Relaxed structures: amorphous Ga51Si29W20 oxide

A learned potential made each cell by melting and quenching, and DFT then relaxed it at 0 K.

A cell of the glass, with its volume free (Ga16O65Si10W7), relaxed in r2SCAN+rVV10:
98
Lattice="11.3518 0 0 0 11.3518 0 0 0 11.3518" pbc="T T T"
O 4.518 10.65 0.018
O 11.339 2.293 0.192
Ga 3.831 5.351 0.31
O 3.877 7.212 0.274
O 0.205 10.001 0.326
W 8.279 6.893 0.418
O 1.961 5.102 0.517
O 6.68 7.432 0.645
O 4.949 2.257 0.671
Ga 8.182 1.685 0.832
O 8.455 5.179 0.875
O 1.266 7.745 1.111
O 2.786 0.93 1.284
O 9.468 7.85 1.38
W 3.451 8.318 1.649
O 7.345 0.529 1.894
O 4.215 4.519 1.903
O 9.236 2.8 1.967
Ga 0.723 10.451 2.023
O 1.371 3.196 2.149
Si 5.069 3.152 2.051
O 2.478 9.792 2.071
Ga 10.994 2.393 2.234
O 5.043 8.959 2.22
Ga 11.102 7.553 2.286
O 6.589 3.331 2.421
Ga 8.123 4.251 2.548
Ga 1.527 5.039 2.505
O 11.227 5.81 2.652
O 0.577 0.776 2.846
Ga 2.482 1.844 2.878
O 3.253 7.093 2.943
O 7.453 6.067 3.138
O 4.327 2.239 3.22
O 11.246 9.197 3.181
Si 7.783 0.166 3.395
O 7.231 9.962 3.585
Si 5.67 9.552 3.676
O 9.39 11.327 3.692
O 4.758 10.81 4.062
O 10.933 2.763 4.223
O 2.05 4.942 4.249
O 9.124 7.97 4.293
Ga 9.798 9.658 4.317
O 8.658 4.368 4.4
Ga 5.305 1.146 4.539
O 7.109 1.158 4.476
O 5.595 8.227 4.593
O 2.147 1.778 4.743
W 8.387 6.351 4.658
Ga 4.082 7.313 4.691
Ga 0.326 1.182 4.844
O 2.85 8.778 4.83
O 1.03 10.789 5.253
Ga 10.128 3.887 5.402
O 10.247 5.888 5.432
Si 2.438 5.121 5.788
O 0.483 8.021 5.88
O 4.501 1.699 6.038
O 3.662 6.163 5.952
O 7.349 6.48 5.997
W 1.733 9.367 6.044
Si 2.981 2.138 6.16
O 9.861 9.972 6.164
O 10.668 1.203 6.458
O 2.821 3.715 6.469
Si 11.24 6.619 6.498
O 1.174 5.686 6.705
O 10.324 3.92 7.188
O 2.137 1.342 7.277
O 2.996 9.486 7.351
W 10.431 11.07 7.488
O 10.401 7.104 7.788
O 0.615 9.959 7.868
O 6.578 3.521 8.438
O 9.048 11.138 8.482
Si 10.608 3.84 8.75
Ga 1.717 1.775 8.977
Ga 2.211 9.998 8.955
O 0.036 0.797 9.246
O 0.815 3.501 9.177
Si 10.175 6.806 9.356
O 9.691 2.727 9.481
O 10.404 5.236 9.568
O 2.661 0.21 9.734
O 5.051 1.523 9.669
O 8.669 7.102 9.948
W 5.921 3.115 9.956
O 11.131 7.728 10.247
O 2.162 8.789 10.261
Si 10.395 1.539 10.353
O 2.718 2.516 10.427
O 4.931 4.611 10.405
O 7.357 2.84 11.002
W 3.846 0.87 11.144
Ga 1.362 3.517 11.135
Si 0.82 8.602 11.124
O 9.353 0.694 11.195

A cell of the glass, with its volume free (Ga18O68Si10W7), relaxed in r2SCAN+rVV10:
103
Lattice="11.4289 0 0 0 11.4289 0 0 0 11.4289" pbc="T T T"
O 5.908 1.45 0.037
O 9.533 1.108 0.114
O 8.277 3.72 0.262
O 1.449 5.272 0.305
W 10.824 11.347 0.29
O 0.985 0.649 0.442
O 5.513 7.454 0.97
O 6.048 10.211 0.984
O 7.972 6.194 1.149
O 10.511 7.691 1.124
W 6.828 8.709 1.164
O 5.283 3.749 1.44
O 3.637 1.314 1.577
W 5.288 2.042 1.623
Si 0.816 4.566 1.595
O 10.628 4.655 1.596
O 1.262 3.057 1.652
Ga 9.693 6.144 1.788
O 10.502 10.405 1.775
Ga 1.866 1.452 1.976
O 8.218 8.959 2.461
W 10.876 8.706 2.605
O 1.133 8.592 2.788
O 6.46 1.484 2.924
O 1.326 5.35 2.957
O 1.15 0.478 3.326
O 10.003 7.03 3.468
O 6.023 9.245 3.601
O 4.192 2.814 3.69
O 3.443 10.86 3.848
Si 7.608 9.343 3.978
O 10.358 9.436 4.219
Si 1.389 4.858 4.481
O 8.002 10.807 4.494
Si 2.106 11.404 4.522
Ga 7.001 0.892 4.594
O 1.166 3.248 4.568
O 5.984 4.681 4.746
Ga 4.777 10.019 4.678
Si 9.172 6.975 4.93
O 7.945 8.034 4.869
W 4.383 3.927 4.993
O 2.991 5.114 4.961
O 8.736 5.446 5.049
O 5.498 0.181 5.504
O 0.412 5.517 5.509
O 1.5 10.246 5.534
O 2.383 1.256 5.568
O 7.545 2.345 5.627
Ga 7.573 4.229 5.62
Ga 11.303 9.161 5.74
O 11.248 1.306 5.89
Si 1.121 2.295 5.881
O 4.112 8.82 5.902
O 10.116 7.544 6.121
O 4.406 2.922 6.473
O 1.132 7.946 6.468
Ga 2.478 9.146 6.84
Ga 4.682 1.1 6.87
Ga 0.08 6.513 6.973
O 10.571 10.329 7.02
Si 10.65 0.55 7.193
O 1.212 3.134 7.242
O 5.47 6.156 7.261
Ga 5.009 7.901 7.337
O 6.529 9.054 7.409
O 9.216 1.09 7.533
O 7.528 4.129 7.488
Ga 7.758 2.204 7.612
O 3.359 0.085 7.711
O 10.422 5.263 7.97
O 6.039 1.405 8.069
Ga 6.814 5.635 8.339
O 3.509 8.45 8.285
O 0.376 0.701 8.402
O 8.193 6.924 8.422
O 1.29 9.721 8.459
Ga 0.391 3.982 8.672
Ga 10.813 9.379 8.684
O 10.804 7.541 8.81
O 8.91 9.514 8.846
Si 9.656 6.385 8.938
W 2.131 0.362 9.039
O 1.456 5.428 9.079
W 7.207 9.067 9.087
O 7.941 2.158 9.508
O 5.815 7.831 9.555
O 2.567 1.88 9.686
Ga 2.457 8.897 9.717
O 6.555 10.622 9.696
Ga 6.533 1.04 9.833
O 10.937 2.997 9.871
O 6.671 5.403 10.289
O 2.74 10.652 10.34
O 3.735 5.697 10.412
O 9.331 5.702 10.368
O 10.932 10.204 10.386
Si 2.135 5.98 10.464
Ga 9.328 2.753 10.574
O 1.896 7.576 10.723
Ga 5.219 6.56 10.8
O 7.747 8.604 11.066
Si 8.013 5.226 11.263
